Relaxed structures: R-3m Sr3V2O8(0001) on P-4m2 AlInP2(100) [zincblende (110)]

4 cells of Sr3V2O8(0001) on 5 of AlInP2(100), with [1-210] along [001]; the film is strained by +3.5% and +2.0% in the plane and −1.4% along its normal. The learned potential PET-MAD placed the film on the substrate, for up to three pairs of terminations. DFT then relaxed up to 6 Å on each side of the interface, with the rest of the substrate held and the rest of the film rigid, and the same atoms of each slab alone.

The interface (25 Al, 25 In, 96 O, 50 P, 36 Sr and 24 V atoms), relaxed in r2SCAN+rVV10:
256
Lattice="0 5.688 0 -19.9981 0 0 0 0 53.76" pbc="T T F"
P -16.001 1.447 7.369
P -12.002 1.447 7.369
P -8.002 1.447 7.369
P -4.002 1.447 7.369
P -0.003 1.447 7.369
Al -18 2.474 8.044
Al -14.001 2.474 8.044
Al -10.001 2.474 8.044
Al -6.002 2.474 8.044
Al -2.002 2.474 8.044
In -15.997 0.021 9.494
In -11.997 0.021 9.494
In -7.998 0.021 9.494
In -3.998 0.021 9.494
In 0.002 0.021 9.494
P -17.998 4.163 9.662
P -13.998 4.163 9.662
P -9.999 4.163 9.662
P -5.999 4.163 9.662
P -2 4.163 9.662
P -15.997 1.526 11.581
P -11.998 1.526 11.581
P -7.998 1.526 11.581
P -3.999 1.526 11.581
P 0.001 1.526 11.581
Al -17.997 2.829 11.639
Al -13.997 2.829 11.639
Al -9.998 2.829 11.639
Al -5.998 2.829 11.639
Al -1.998 2.829 11.639
In -15.998 0 13.61
In -11.999 0 13.61
In -7.999 0 13.61
In -4 0 13.61
In 0 0 13.61
P -17.998 4.138 13.61
P -13.999 4.138 13.61
P -9.999 4.138 13.61
P -5.999 4.138 13.61
P -2 4.138 13.61
P -15.998 1.55 15.61
P -11.999 1.55 15.61
P -7.999 1.55 15.61
P -4 1.55 15.61
P 0 1.55 15.61
Al -17.998 2.844 15.61
Al -13.999 2.844 15.61
Al -9.999 2.844 15.61
Al -5.999 2.844 15.61
Al -2 2.844 15.61
In -15.998 0 17.61
In -11.999 0 17.61
In -7.999 0 17.61
In -4 0 17.61
In 0 0 17.61
P -17.998 4.138 17.61
P -13.999 4.138 17.61
P -9.999 4.138 17.61
P -5.999 4.138 17.61
P -2 4.138 17.61
P -15.998 1.55 19.61
P -11.999 1.55 19.61
P -7.999 1.55 19.61
P -4 1.55 19.61
P 0 1.55 19.61
Al -17.998 2.844 19.61
Al -13.999 2.844 19.61
Al -9.999 2.844 19.61
Al -5.999 2.844 19.61
Al -2 2.844 19.61
P -18.008 4.139 21.596
P -13.973 4.119 21.616
P -10.024 4.133 21.596
P -5.976 4.128 21.606
P -2.027 4.131 21.606
In -15.981 5.659 21.551
In -7.996 5.66 21.573
In -0.024 5.681 21.599
In -12.003 0.029 21.657
In -4.007 0.04 21.681
P -15.976 1.609 23.526
P -8.008 1.617 23.54
P -0.03 1.586 23.613
Al -18.012 2.844 23.602
Al -10.064 2.84 23.605
Al -5.951 2.858 23.634
Al -2.069 2.863 23.63
Al -13.935 2.866 23.667
P -12.01 1.479 23.761
P -4.006 1.49 23.791
In -15.91 5.301 24.948
In -8.032 5.356 25.041
In -19.987 5.36 25.206
P -17.953 4.017 25.643
P -9.99 3.998 25.622
P -6.047 4.007 25.667
P -1.993 4.009 25.662
In -12.045 5.438 25.695
P -14.056 3.924 25.766
In -4.01 5.504 25.804
O -11.807 0.251 27.837
O -4.15 0.265 27.938
Sr -10.977 2.611 28.201
Sr -0.956 2.803 28.313
Sr -16.718 5.276 28.308
Sr -6.702 5.319 28.34
O -18.686 1.286 28.595
O -8.727 1.273 28.621
O -14.45 0.441 28.683
O -1.411 5.513 28.727
O -16.345 2.845 28.991
O -6.379 2.811 28.998
O -13.121 3.671 28.998
O -3.224 3.553 29.122
O -18.833 4.008 29.13
O -8.844 4.034 29.127
V -3.03 5.233 29.15
V -13.004 5.361 29.052
V -17.95 2.573 29.463
V -7.989 2.582 29.469
O -12.586 0.137 30.646
Sr -14.56 2.188 30.641
O -1.067 2.297 30.605
O -10.959 2.452 30.573
O -16.352 5.526 30.602
O -6.189 5.603 30.575
O -3.267 0.116 30.742
Sr -19.639 0.07 30.786
Sr -4.652 2.283 30.77
Sr -9.682 0.053 30.855
O -18.061 2.154 31.097
O -8.046 2.156 31.105
V -1.256 2.613 32.243
V -11.231 2.656 32.219
V -6.27 5.378 32.241
V -16.276 5.328 32.258
O -12.905 2.678 32.64
O -2.917 2.595 32.711
O -15.579 3.805 32.653
O -5.515 3.9 32.688
O -10.535 4.142 32.729
O -0.587 4.148 32.654
O -15.261 0.919 32.826
O -7.918 5.316 32.75
O -17.898 5.357 32.844
O -5.429 1.028 32.904
O -10.447 1.305 32.936
O -0.423 1.301 32.961
Sr -17.895 2.608 33.382
Sr -7.896 2.608 33.382
Sr -12.896 5.452 33.382
Sr -2.897 5.452 33.382
Sr -14.569 2.584 34.721
Sr -4.569 2.584 34.721
Sr -19.568 5.428 34.721
Sr -9.569 5.428 34.721
O -17.023 1.154 35.343
O -12.063 1.19 35.349
O -7.024 1.154 35.343
O -2.064 1.19 35.349
O -17.062 4.034 35.349
O -12.024 3.998 35.343
O -7.063 4.034 35.349
O -2.025 3.998 35.343
O -19.597 2.617 35.352
O -9.598 2.617 35.352
O -14.598 5.461 35.352
O -4.599 5.461 35.352
V -11.229 2.589 35.914
V -1.23 2.589 35.914
V -16.229 5.433 35.914
V -6.23 5.433 35.914
O -14.552 2.604 37.115
O -4.553 2.604 37.115
O -19.551 5.448 37.115
O -9.552 5.448 37.115
Sr -17.899 2.596 37.36
Sr -7.9 2.596 37.36
Sr -12.9 5.439 37.36
Sr -2.901 5.439 37.36
O -11.245 2.584 37.605
O -1.246 2.584 37.605
O -16.244 5.428 37.605
O -6.245 5.428 37.605
V -14.568 2.6 38.806
V -4.569 2.6 38.806
V -19.568 5.444 38.806
V -9.569 5.444 38.806
O -18.736 1.157 39.372
O -13.769 1.195 39.378
O -8.737 1.157 39.372
O -3.77 1.195 39.378
O -16.198 2.563 39.368
O -6.199 2.563 39.368
O -18.769 4.039 39.378
O -13.736 4.001 39.372
O -8.77 4.039 39.378
O -3.737 4.001 39.372
O -11.199 5.407 39.368
O -1.2 5.407 39.368
Sr -11.23 2.608 40
Sr -1.23 2.608 40
Sr -16.229 5.452 40
Sr -6.23 5.452 40
Sr -17.902 2.584 41.339
Sr -7.902 2.584 41.339
Sr -12.902 5.428 41.339
Sr -2.903 5.428 41.339
O -15.413 1.277 41.82
O -5.414 1.277 41.82
O -10.414 4.121 41.82
O -0.415 4.121 41.82
O -10.252 1.256 42.009
O -0.253 1.256 42.009
O -12.899 2.512 41.985
O -2.9 2.512 41.985
O -15.251 4.099 42.009
O -5.252 4.099 42.009
O -17.898 5.356 41.985
O -7.899 5.356 41.985
V -14.549 2.603 42.468
V -4.55 2.603 42.468
V -19.549 5.447 42.468
V -9.55 5.447 42.468
O -17.723 2.247 43.739
O -7.724 2.247 43.739
O -12.724 5.091 43.739
O -2.725 5.091 43.739
Sr -16.168 0.063 44.018
Sr -6.169 0.063 44.018
Sr -11.168 2.907 44.018
Sr -1.169 2.907 44.018
O -14.681 2.353 44.133
O -4.681 2.353 44.133
O -19.68 5.197 44.133
O -9.681 5.197 44.133
V -17.81 2.651 45.392
V -7.811 2.651 45.392
V -12.81 5.495 45.392
V -2.811 5.495 45.392
O -12.393 1.438 45.72
O -2.394 1.438 45.72
O -17.393 4.282 45.72
O -7.394 4.282 45.72
O -19.408 2.329 45.926
O -9.409 2.329 45.926
O -14.408 5.173 45.926
O -4.409 5.173 45.926
O -16.73 1.595 46.189
O -6.731 1.595 46.189
O -11.731 4.439 46.189
O -1.732 4.439 46.189
Sr -14.46 2.692 46.383
Sr -4.461 2.692 46.383
Sr -19.46 5.537 46.383
Sr -9.461 5.537 46.383

The strained slab of R-3m Sr3V2O8(0001) alone (96 O, 36 Sr and 24 V atoms), relaxed in r2SCAN+rVV10:
156
Lattice="0 5.688 0 -19.9981 0 0 0 0 32" pbc="T T F"
Sr -11.051 2.61 7.001
Sr -1.052 2.612 7.001
Sr -16.565 5.409 6.965
Sr -6.566 5.41 6.964
O -14.248 0.506 7.175
O -4.249 0.506 7.175
O -18.615 1.307 7.211
O -8.617 1.307 7.212
O -11.45 0.1 7.322
O -1.451 0.1 7.322
O -16.326 2.928 7.507
O -6.327 2.928 7.506
O -18.848 4.046 7.597
O -8.848 4.046 7.597
O -13.169 3.623 7.7
O -3.17 3.624 7.701
V -12.989 5.317 7.931
V -2.991 5.318 7.931
V -17.931 2.658 8.025
V -7.932 2.659 8.025
O -16.316 5.627 9.22
O -6.319 5.626 9.22
Sr -14.591 2.21 9.328
Sr -4.593 2.21 9.328
O -10.992 2.366 9.257
O -0.994 2.366 9.257
Sr -19.629 0.08 9.412
Sr -9.628 0.08 9.412
O -13.045 0.039 9.593
O -3.046 0.04 9.593
O -18.008 2.325 9.681
O -8.007 2.326 9.68
V -11.226 2.635 10.908
V -1.228 2.634 10.908
V -16.284 5.38 10.894
V -6.285 5.379 10.894
O -15.546 3.888 11.309
O -5.549 3.886 11.308
O -10.539 4.146 11.344
O -0.538 4.144 11.345
O -12.89 2.623 11.35
O -2.892 2.626 11.35
O -17.915 5.376 11.442
O -7.916 5.376 11.443
O -15.394 1.016 11.522
O -5.393 1.013 11.522
O -10.385 1.315 11.599
O -0.39 1.312 11.599
Sr -17.898 2.601 12.039
Sr -7.899 2.601 12.039
Sr -12.899 5.445 12.039
Sr -2.899 5.445 12.039
Sr -14.571 2.576 13.378
Sr -4.572 2.576 13.378
Sr -19.571 5.42 13.378
Sr -9.572 5.42 13.378
O -17.026 1.147 14
O -7.027 1.147 14
O -12.065 1.182 14.005
O -2.066 1.182 14.005
O -19.6 2.61 14.008
O -9.601 2.61 14.008
O -17.065 4.026 14.005
O -12.026 3.99 14
O -7.066 4.026 14.005
O -2.027 3.99 14
O -14.6 5.454 14.008
O -4.601 5.454 14.008
V -11.232 2.582 14.571
V -1.233 2.582 14.571
V -16.231 5.426 14.571
V -6.232 5.426 14.571
O -14.554 2.597 15.771
O -4.555 2.597 15.771
O -19.554 5.441 15.771
O -9.555 5.441 15.771
Sr -17.902 2.588 16.017
Sr -7.903 2.588 16.017
Sr -12.902 5.432 16.017
Sr -2.903 5.432 16.017
O -11.248 2.577 16.262
O -1.248 2.577 16.262
O -16.247 5.421 16.262
O -6.248 5.421 16.262
V -14.571 2.593 17.463
V -4.571 2.593 17.463
V -19.57 5.437 17.463
V -9.571 5.437 17.463
O -18.738 1.15 18.029
O -13.772 1.188 18.035
O -8.739 1.15 18.029
O -3.773 1.188 18.035
O -16.201 2.556 18.025
O -6.202 2.556 18.025
O -18.771 4.032 18.035
O -13.739 3.994 18.029
O -8.772 4.032 18.035
O -3.74 3.994 18.029
O -11.201 5.4 18.025
O -1.202 5.4 18.025
Sr -11.232 2.601 18.657
Sr -1.233 2.601 18.657
Sr -16.232 5.445 18.657
Sr -6.232 5.445 18.657
Sr -17.904 2.576 19.996
Sr -7.905 2.576 19.996
Sr -12.905 5.42 19.996
Sr -2.905 5.42 19.996
O -15.416 1.27 20.477
O -5.417 1.27 20.477
O -10.416 4.114 20.477
O -0.417 4.114 20.477
O -12.901 2.505 20.642
O -2.902 2.505 20.642
O -17.901 5.349 20.642
O -7.902 5.349 20.642
O -10.254 1.248 20.665
O -0.255 1.248 20.665
O -15.254 4.092 20.665
O -5.255 4.092 20.665
V -14.552 2.596 21.125
V -4.553 2.596 21.125
V -19.551 5.44 21.125
V -9.552 5.44 21.125
O -17.726 2.24 22.396
O -7.727 2.24 22.396
O -12.726 5.084 22.396
O -2.727 5.084 22.396
Sr -16.171 0.055 22.675
Sr -6.171 0.055 22.675
Sr -11.171 2.899 22.675
Sr -1.172 2.899 22.675
O -14.683 2.346 22.79
O -4.684 2.346 22.79
O -19.683 5.19 22.79
O -9.684 5.19 22.79
V -17.812 2.644 24.049
V -7.813 2.644 24.049
V -12.813 5.488 24.049
V -2.814 5.488 24.049
O -12.396 1.431 24.377
O -2.397 1.431 24.377
O -17.395 4.275 24.377
O -7.396 4.275 24.377
O -19.41 2.322 24.583
O -9.411 2.322 24.583
O -14.411 5.166 24.583
O -4.412 5.166 24.583
O -16.733 1.587 24.846
O -6.734 1.587 24.846
O -11.733 4.431 24.846
O -1.734 4.431 24.846
Sr -14.463 2.685 25.04
Sr -4.464 2.685 25.04
Sr -19.462 5.529 25.04
Sr -9.463 5.529 25.04
